Relaxed structures: BiOI on SnS

In the stack, the two sheets are strained by up to about 3% to share a cell.

The stack (Bi24I24O24S22Sn22), relaxed in r2SCAN+rVV10:
116
Lattice="8.979 0 0 -1.9307 21.1798 0 0 0 26.7153" pbc="T T F"
Sn 2.666 0.76 7
Sn 8.216 2.69 7.017
Sn 4.768 4.618 7.013
Sn 1.332 6.536 7.023
Sn 6.868 8.458 7.002
Sn 3.428 10.388 7.015
Sn -0.008 12.313 6.999
Sn 5.521 14.244 7.018
Sn 2.083 16.163 7.02
Sn -1.362 18.09 7.016
Sn 4.184 20.015 7.007
S 0.095 0.199 7.408
S 5.641 2.133 7.388
S 2.197 4.054 7.423
S 7.737 5.978 7.42
S 4.29 7.9 7.402
S 0.856 9.83 7.406
S 6.39 11.755 7.372
S 2.951 13.678 7.424
S -0.491 15.607 7.415
S 5.048 17.533 7.426
S 1.605 19.452 7.374
S 2.862 1.159 9.539
S 7.054 8.85 9.538
S 0.18 12.714 9.541
S 4.381 20.411 9.549
S 8.405 3.089 9.569
S 4.961 5.015 9.558
S 1.527 6.941 9.573
S 3.622 10.787 9.562
S 5.718 14.644 9.569
S 2.28 16.57 9.565
S -1.17 18.483 9.56
Sn 5.44 1.717 9.922
Sn 4.107 7.519 9.948
Sn 0.645 9.428 9.944
Sn 6.215 11.355 9.909
Sn 1.409 19.071 9.913
Sn 2.006 3.648 9.964
Sn 7.53 5.578 9.964
Sn 2.753 13.273 9.964
Sn -0.677 15.203 9.956
Sn 4.855 17.133 9.973
Sn 6.96 20.981 9.95
I 2.103 1.049 13.516
I 0.278 4.583 13.542
I 3.852 6.322 13.549
I 7.445 8.119 13.516
I 0.223 13.4 13.524
I 3.81 15.18 13.53
I 7.385 16.947 13.532
I 5.552 20.463 13.538
I 5.686 2.845 13.568
I 2.071 9.878 13.551
I 5.599 11.647 13.581
I 2.004 18.682 13.58
Bi 4.799 0.172 15.416
Bi 8.385 1.937 15.411
Bi 2.981 3.702 15.405
Bi 6.564 5.461 15.406
Bi 1.159 7.23 15.411
Bi 4.739 8.996 15.411
Bi -0.653 10.756 15.412
Bi 2.928 12.525 15.409
Bi 6.506 14.296 15.412
Bi 1.106 16.053 15.408
Bi 4.687 17.815 15.403
Bi -0.717 19.584 15.412
O 0.31 0.17 16.636
O 6.591 1.053 16.63
O 3.891 1.932 16.641
O 1.189 2.816 16.632
O 7.472 3.702 16.64
O 4.77 4.582 16.633
O 2.071 5.464 16.638
O 8.354 6.35 16.632
O 5.651 7.23 16.64
O 2.952 8.111 16.632
O 0.252 8.995 16.637
O 6.535 9.878 16.631
O 3.834 10.758 16.643
O 1.132 11.641 16.632
O 7.415 12.526 16.636
O 4.714 13.41 16.633
O 2.014 14.291 16.64
O -0.685 15.172 16.63
O 5.598 16.053 16.64
O 2.897 16.934 16.633
O 0.195 17.818 16.637
O 6.48 18.704 16.633
O 3.776 19.588 16.642
O 1.076 20.467 16.63
Bi 2.101 1.053 17.862
Bi 5.68 2.819 17.861
Bi 0.284 4.584 17.864
Bi 3.865 6.347 17.86
Bi 7.438 8.111 17.862
Bi 2.044 9.878 17.864
Bi 5.627 11.644 17.861
Bi 0.226 13.407 17.861
Bi 3.804 15.172 17.863
Bi 7.387 16.938 17.863
Bi 1.989 18.702 17.86
Bi 5.567 20.466 17.862
I 4.799 0.169 19.723
I 8.379 1.935 19.723
I 2.981 3.698 19.723
I 6.562 5.464 19.723
I 1.162 7.23 19.723
I 4.743 8.995 19.723
I -0.656 10.759 19.722
I 2.924 12.524 19.722
I 6.506 14.289 19.724
I 1.105 16.054 19.724
I 4.687 17.821 19.722
I -0.711 19.585 19.723
